Relaxed point defects in TiMgCu2O4 (C2/c)

Each is one defect in a periodic cell, named by the atoms that it adds and removes. Nearby atoms may have rearranged, and its site needn't be the most stable one. Unless it was free, the lattice is the bulk crystal's, which may come from another functional.

Cu in place of one Ti atom (Cu41Mg20O80Ti19, charge -2, atomic moments summing to 1 μB), relaxed in r2SCAN:
160
Lattice="10.3856 6.0782 4.9892 -1.5249 12.1563 4.9926 -9.0052 -3.0391 9.987" pbc="T T T"
Cu -0.389 0.814 1.248
O 6.035 3.74 3.17
O 0.077 6.781 3.168
O 0.087 3.881 3.283
O 0.094 0.666 3.48
Mg -1.145 2.257 3.73
Ti -1.146 5.236 3.743
Mg 4.801 5.317 3.742
Cu 1.823 6.84 3.724
Mg -1.137 8.382 3.738
Cu 1.84 3.78 3.762
O 3.572 6.902 4.238
O 3.59 3.734 4.314
O -2.372 3.873 4.251
O -2.405 0.696 4.37
O -0.661 11.444 5.627
O 5.277 5.253 5.742
O -0.682 5.381 5.678
O 5.28 8.413 5.659
O -0.695 2.224 5.787
O -0.681 8.293 5.757
Ti -1.879 0.812 6.241
Mg -1.918 3.794 6.25
Ti 4.064 3.864 6.242
Cu 1.072 5.318 6.222
Mg 4.052 6.831 6.236
Ti -1.903 6.924 6.239
Cu 7.044 8.34 6.224
Mg -1.906 9.918 6.242
Ti 4.043 9.941 6.239
Cu 1.071 11.406 6.199
Cu -4.904 -0.77 6.259
Cu 1.074 2.268 6.254
Cu 7.025 5.325 6.279
Cu 1.07 8.367 6.258
O 2.829 5.243 6.722
O -3.127 8.292 6.731
O 2.821 11.321 6.735
O -3.13 2.205 6.75
O -3.137 5.38 6.822
O 8.76 8.324 6.784
O 2.822 8.41 6.808
O -3.153 11.442 6.856
O -1.452 0.698 8.203
O 4.535 3.735 8.152
O -1.448 6.783 8.177
O 4.505 6.901 8.237
O 4.517 9.812 8.162
O 4.517 12.98 8.242
O -1.45 3.872 8.262
O -1.438 9.928 8.252
Mg -2.681 2.277 8.738
Cu -5.652 3.795 8.72
Cu 0.309 3.79 8.742
Ti -2.669 5.258 8.74
Mg 3.29 5.309 8.732
Cu 0.304 6.848 8.72
Ti 3.29 8.282 8.735
Mg -2.681 8.386 8.744
Cu 6.27 9.859 8.711
Ti -2.615 11.388 8.702
Mg 3.295 11.391 8.738
Cu 6.27 12.914 8.75
Ti 3.29 14.364 8.731
Cu 6.264 15.944 8.705
Cu -5.66 0.74 8.758
Cu -5.649 6.841 8.756
Cu 6.249 6.818 8.769
Cu 0.309 9.855 8.761
Cu 0.317 12.934 8.866
O -3.901 3.872 9.226
O 2.061 6.907 9.213
O 2.094 12.976 9.238
O 8.009 16.004 9.223
O -3.913 0.696 9.321
O 2.066 3.733 9.268
O -3.902 6.783 9.315
O 2.063 9.814 9.303
O -3.88 9.942 9.262
O 8.017 12.864 9.312
O -8.161 -0.794 10.69
O -2.224 2.208 10.749
O -8.172 2.323 10.66
O 3.738 5.24 10.719
O -2.214 5.37 10.67
O 3.76 8.408 10.654
O 3.754 11.315 10.743
O 3.764 14.495 10.66
O -2.209 8.273 10.762
O -2.234 11.44 10.752
Cu -6.445 -0.786 11.248
Ti -3.444 0.82 11.232
Cu -6.427 2.25 11.224
Cu -0.453 2.279 11.217
Mg -3.459 3.795 11.226
Ti 2.487 3.845 11.231
Cu -6.426 5.315 11.249
Cu -0.463 5.301 11.228
Mg 2.532 6.824 11.223
Ti -3.439 6.907 11.236
Cu 5.508 8.339 11.221
Cu -6.403 8.371 11.21
Cu -0.453 8.351 11.246
Mg -3.448 9.88 11.231
Ti 2.519 9.936 11.233
Cu -0.466 11.394 11.247
Cu 5.503 11.388 11.25
Mg 2.542 12.909 11.237
Cu 5.511 14.458 11.216
O -4.672 2.201 11.725
O 1.306 5.26 11.688
O -4.659 8.284 11.736
O 1.302 11.322 11.715
O -4.679 5.379 11.801
O 1.3 8.413 11.79
O -4.69 11.455 11.839
O 1.308 14.491 11.789
O 3.017 3.734 13.103
O -3.012 3.866 13.226
O -2.987 6.773 13.167
O -8.942 6.902 13.206
O 2.98 6.903 13.222
O 2.987 9.814 13.15
O 2.988 12.975 13.23
O -2.979 9.937 13.254
Cu -1.232 3.814 13.588
Ti -4.215 5.249 13.731
Mg 1.752 5.29 13.744
Cu -1.236 6.822 13.72
Cu -7.201 6.855 13.745
Ti 1.757 8.264 13.734
Mg -4.205 8.358 13.736
Cu -7.161 9.865 13.698
Cu -1.223 9.869 13.747
Ti -4.197 11.327 13.727
Mg 1.76 11.388 13.726
Cu -1.218 12.914 13.724
Ti 1.762 14.364 13.729
Cu 4.764 15.969 13.714
O 0.514 3.7 13.992
O 0.52 6.916 14.189
O -5.418 9.939 14.235
O 0.543 12.976 14.201
O -5.444 6.78 14.307
O 0.528 9.812 14.291
O 2.246 14.491 15.619
O -3.737 8.28 15.74
O 2.214 11.309 15.726
O -3.743 11.451 15.67
Mg 0.991 6.758 16.226
Cu -1.981 8.331 16.244
Mg -4.967 9.872 16.23
Ti 0.985 9.927 16.223
Cu -1.989 11.396 16.213
Mg 1.007 12.91 16.226
O -0.235 11.309 16.698
O -0.207 14.476 16.705
O -0.232 8.403 16.797
O -6.208 11.447 16.807
Ti 0.18 14.425 18.758

One Mg vacancy (Cu40Mg19O80Ti20, charge -2), relaxed in r2SCAN:
159
Lattice="10.3856 6.0782 4.9892 -1.5249 12.1563 4.9926 -9.0052 -3.0391 9.987" pbc="T T T"
Ti -0.378 0.922 1.247
O 0.087 0.696 3.189
O 6.055 3.74 3.174
O 0.088 6.776 3.177
O 0.107 3.882 3.417
Mg -1.135 2.303 3.699
Ti -1.114 5.196 3.657
Mg 4.826 5.316 3.746
Cu 1.835 6.834 3.726
Mg -1.151 8.349 3.724
Cu 1.86 3.786 3.785
O -2.374 3.856 4.226
O 3.586 6.893 4.234
O -2.379 0.692 4.318
O 3.612 3.74 4.312
O -0.69 5.38 5.688
O -0.681 8.289 5.746
O 5.259 8.417 5.658
O -0.68 11.415 5.663
O -0.681 2.201 5.751
O 5.275 5.253 5.754
Ti -1.897 0.826 6.216
Mg -1.903 3.8 6.22
Ti 4.055 3.864 6.246
Cu 1.065 5.315 6.224
Mg 4.042 6.836 6.242
Ti -1.888 6.884 6.202
Cu 6.995 8.334 6.236
Mg -1.907 9.869 6.242
Ti 4.033 9.941 6.237
Cu 1.066 11.395 6.223
Cu -4.888 -0.762 6.257
Cu 1.075 2.277 6.25
Cu 7.03 5.31 6.262
Cu 1.065 8.356 6.261
O -3.126 2.206 6.729
O 2.824 5.243 6.724
O -3.12 8.276 6.738
O 2.822 11.332 6.731
O -3.149 5.364 6.82
O 8.702 8.153 6.758
O 2.815 8.412 6.809
O -3.135 11.411 6.823
O -1.445 0.696 8.166
O 4.524 3.748 8.163
O -1.442 3.862 8.244
O -1.444 6.769 8.178
O 4.503 6.907 8.243
O 4.513 9.818 8.152
O 4.514 12.975 8.241
O -1.437 9.932 8.26
Mg -2.666 2.28 8.729
Cu -5.641 3.803 8.722
Cu 0.311 3.796 8.75
Ti -2.66 5.251 8.723
Mg 3.284 5.319 8.742
Cu 0.305 6.835 8.729
Cu 6.259 6.83 8.744
Ti 3.276 8.293 8.749
Mg -2.665 8.352 8.732
Cu 6.263 9.876 8.708
Ti -2.666 11.33 8.697
Mg 3.284 11.39 8.745
Cu 0.314 12.913 8.725
Ti 3.306 14.363 8.741
Cu 6.277 15.942 8.708
Cu -5.644 0.766 8.764
Cu -5.65 6.828 8.756
Cu 0.313 9.862 8.763
Cu 6.266 12.902 8.752
O -3.887 3.864 9.23
O 2.061 6.905 9.229
O -3.884 9.935 9.236
O 2.07 12.993 9.221
O 8.019 16.017 9.218
O -3.892 0.702 9.316
O 2.061 3.743 9.303
O -3.902 6.773 9.314
O 2.066 9.815 9.3
O 8.004 12.865 9.322
O -8.095 2.47 10.624
O -8.083 -0.957 10.716
O -2.199 2.211 10.742
O 3.745 5.25 10.744
O -2.208 5.374 10.668
O 3.763 8.413 10.652
O 3.739 11.327 10.734
O -2.208 11.45 10.665
O 3.765 14.489 10.665
O -2.205 8.275 10.753
Cu -6.376 -0.776 11.238
Ti -3.414 0.826 11.236
Cu -6.388 2.296 11.213
Mg -3.43 3.796 11.229
Cu -6.429 5.321 11.247
Cu -0.456 5.325 11.222
Ti -3.436 6.902 11.227
Cu -6.411 8.362 11.215
Cu -0.445 8.35 11.247
Cu 5.51 8.358 11.209
Mg -3.428 9.875 11.226
Cu -0.457 11.399 11.213
Cu 5.488 11.389 11.249
Mg 2.528 12.907 11.235
Cu 5.516 14.425 11.218
Cu -0.445 2.278 11.251
Ti 2.512 3.868 11.253
Mg 2.523 6.843 11.253
Ti 2.504 9.93 11.275
O -4.64 2.201 11.731
O 1.298 5.248 11.72
O -4.658 8.287 11.72
O 1.294 11.341 11.726
O -4.674 5.366 11.801
O 1.31 8.428 11.785
O -4.664 11.449 11.81
O 1.303 14.498 11.795
O 3.004 9.836 13.14
O 2.995 3.741 13.153
O -2.976 3.873 13.24
O -2.994 6.774 13.162
O -8.932 6.911 13.244
O 2.993 6.904 13.246
O -2.976 9.937 13.237
O 2.986 12.994 13.238
Cu -1.221 3.8 13.746
Ti -4.214 5.248 13.723
Cu -7.186 6.835 13.746
Cu -1.24 6.821 13.682
Mg -4.207 8.356 13.725
Cu -7.169 9.884 13.716
Cu -1.222 9.882 13.741
Ti -4.187 11.33 13.723
Mg 1.767 11.389 13.746
Cu -1.219 12.917 13.708
Ti 1.759 14.367 13.735
Cu 4.749 15.959 13.716
Mg 1.754 5.346 13.771
Ti 1.73 8.241 13.817
O 0.512 6.925 14.053
O -5.415 9.949 14.222
O 0.533 12.998 14.202
O 0.53 3.742 14.289
O -5.439 6.778 14.297
O 0.526 9.819 14.29
O 2.228 14.496 15.647
O -3.745 8.279 15.727
O 2.207 11.354 15.735
O -3.717 11.45 15.652
Cu -1.998 8.375 16.246
Mg -4.951 9.874 16.224
Ti 0.998 9.881 16.223
Cu -1.959 11.401 16.199
Mg 0.996 12.903 16.228
O -0.212 11.35 16.706
O -0.289 8.545 16.832
O -6.162 11.457 16.803
O -0.222 14.497 16.793
Ti 0.238 14.371 18.757
